Relaxed structures: Fm-3m KF(100) on Fm-3m CsF(100)

5 cells of KF(100) on 4 of CsF(100), with [031] along [011]; the film is strained by +0.9% and +0.9% in the plane and −0.1% along its normal. The learned potential PET-MAD placed the film on the substrate, for up to three pairs of terminations. DFT then relaxed up to 6 Å on each side of the interface, with the rest of the substrate held and the rest of the film rigid, and the same atoms of each slab alone.

The interface (28 Cs, 63 F and 35 K atoms), relaxed in r2SCAN+rVV10:
126
Lattice="8.4155 0 0 0 8.4155 0 0 0 50.4" pbc="T T F"
Cs 4.205 0.002 6.779
Cs 8.413 0.002 6.779
Cs 4.205 4.209 6.779
Cs 8.413 4.209 6.779
F 2.099 2.104 6.89
F 6.307 2.104 6.89
F 2.099 6.312 6.89
F 6.307 6.312 6.89
F 4.207 0.008 9.723
F 8.414 0.008 9.723
F 4.207 4.216 9.723
F 8.414 4.216 9.723
Cs 2.111 2.112 9.793
Cs 6.319 2.112 9.793
Cs 2.111 6.32 9.793
Cs 6.319 6.32 9.793
Cs 0 0 12.782
Cs 4.208 0 12.782
F 2.104 2.104 12.782
F 6.312 2.104 12.782
Cs 0 4.208 12.782
Cs 4.208 4.208 12.782
F 2.104 6.312 12.782
F 6.312 6.312 12.782
F 0 0 15.757
F 4.208 0 15.757
Cs 2.104 2.104 15.757
Cs 6.312 2.104 15.757
F 0 4.208 15.757
F 4.208 4.208 15.757
Cs 2.104 6.312 15.757
Cs 6.312 6.312 15.757
Cs 0 0 18.733
Cs 4.208 0 18.733
F 2.104 2.104 18.733
F 6.312 2.104 18.733
Cs 0 4.208 18.733
Cs 4.208 4.208 18.733
F 2.104 6.312 18.733
F 6.312 6.312 18.733
Cs 2.104 2.104 21.75
Cs 6.305 2.094 21.735
Cs 2.095 6.313 21.73
Cs 6.3 6.302 21.674
F 0.01 0.01 21.758
F 4.189 0.014 21.755
F 0.003 4.184 21.757
F 4.182 4.195 21.755
F 6.335 6.327 24.525
Cs 4.303 0.074 24.711
F 6.299 2.125 24.748
Cs 8.344 4.121 24.692
Cs 4.136 4.288 24.705
F 2.115 6.302 24.736
Cs 0.102 8.336 24.701
F 2.12 2.092 24.829
K 2.125 1.983 27.558
K 7.092 0.315 27.836
F 4.604 1.034 27.767
F 8.073 2.885 27.777
K 5.585 3.57 27.791
F 3.054 4.451 27.764
K 0.503 5.421 27.835
K 3.756 6.934 27.803
F 1.2 7.918 27.779
F 6.338 6.151 27.896
F 7.156 0.298 30.418
K 4.615 1.108 30.398
F 2.13 1.968 30.391
K 8.055 2.816 30.398
F 5.515 3.615 30.405
K 2.99 4.453 30.395
F 0.473 5.351 30.419
K 6.332 6.162 30.437
F 3.788 6.992 30.408
K 1.279 7.894 30.402
K 7.182 0.28 33.044
F 4.657 1.121 33.044
K 2.132 1.963 33.044
F 8.023 2.804 33.044
K 5.499 3.646 33.044
F 2.974 4.487 33.044
K 0.449 5.329 33.044
F 6.34 6.171 33.044
K 3.816 7.012 33.044
F 1.291 7.854 33.044
F 7.182 0.28 35.68
K 4.657 1.121 35.68
F 2.132 1.963 35.68
K 8.023 2.804 35.68
F 5.499 3.646 35.68
K 2.974 4.487 35.68
F 0.449 5.329 35.68
K 6.34 6.171 35.68
F 3.816 7.012 35.68
K 1.291 7.854 35.68
K 7.182 0.28 38.317
F 4.657 1.121 38.317
K 2.132 1.963 38.317
F 8.023 2.804 38.317
K 5.499 3.646 38.317
F 2.974 4.487 38.317
K 0.449 5.329 38.317
F 6.34 6.171 38.317
K 3.816 7.012 38.317
F 1.291 7.854 38.317
F 7.181 0.284 40.968
K 4.667 1.129 40.955
F 2.132 1.967 40.968
K 8.033 2.812 40.955
F 5.498 3.65 40.968
K 2.983 4.495 40.955
F 0.449 5.333 40.968
K 6.35 6.178 40.955
F 3.815 7.016 40.968
K 1.3 7.862 40.955
K 7.182 0.28 43.594
F 4.655 1.12 43.574
K 2.132 1.963 43.594
F 8.021 2.804 43.574
K 5.498 3.646 43.594
F 2.972 4.487 43.574
K 0.449 5.329 43.594
F 6.338 6.17 43.574
K 3.815 7.012 43.594
F 1.289 7.853 43.574

The strained slab of Fm-3m KF(100) alone (35 F and 35 K atoms), relaxed in r2SCAN+rVV10:
70
Lattice="8.4155 0 0 0 8.4155 0 0 0 30.24" pbc="T T F"
K 7.185 0.282 7.206
F 4.66 1.123 7.223
K 2.136 1.965 7.206
F 8.026 2.807 7.223
K 5.502 3.648 7.206
F 2.976 4.49 7.223
K 0.453 5.331 7.206
F 6.343 6.173 7.223
K 3.819 7.014 7.206
F 1.293 7.856 7.223
F 7.184 0.282 9.839
K 4.66 1.123 9.848
F 2.135 1.965 9.839
K 8.027 2.806 9.848
F 5.501 3.648 9.839
K 2.977 4.489 9.848
F 0.452 5.331 9.839
K 6.344 6.173 9.848
F 3.818 7.014 9.839
K 1.294 7.856 9.848
K 7.185 0.281 12.484
F 4.661 1.123 12.484
K 2.136 1.964 12.484
F 8.027 2.806 12.484
K 5.502 3.648 12.484
F 2.978 4.489 12.484
K 0.453 5.331 12.484
F 6.344 6.172 12.484
K 3.819 7.014 12.484
F 1.294 7.855 12.484
F 7.185 0.281 15.12
K 4.661 1.123 15.12
F 2.136 1.964 15.12
K 8.027 2.806 15.12
F 5.502 3.648 15.12
K 2.978 4.489 15.12
F 0.453 5.331 15.12
K 6.344 6.172 15.12
F 3.819 7.014 15.12
K 1.294 7.855 15.12
K 7.185 0.281 17.757
F 4.661 1.123 17.757
K 2.136 1.964 17.757
F 8.027 2.806 17.757
K 5.502 3.648 17.757
F 2.978 4.489 17.757
K 0.453 5.331 17.757
F 6.344 6.172 17.757
K 3.819 7.014 17.757
F 1.294 7.855 17.757
F 7.185 0.285 20.408
K 4.67 1.131 20.395
F 2.136 1.968 20.408
K 8.036 2.814 20.395
F 5.502 3.651 20.408
K 2.987 4.497 20.395
F 0.453 5.335 20.408
K 6.353 6.18 20.395
F 3.819 7.018 20.408
K 1.304 7.863 20.395
K 7.185 0.282 23.034
F 4.659 1.122 23.014
K 2.136 1.965 23.034
F 8.025 2.805 23.014
K 5.502 3.648 23.034
F 2.975 4.488 23.014
K 0.453 5.331 23.034
F 6.342 6.171 23.014
K 3.819 7.014 23.034
F 1.292 7.854 23.014
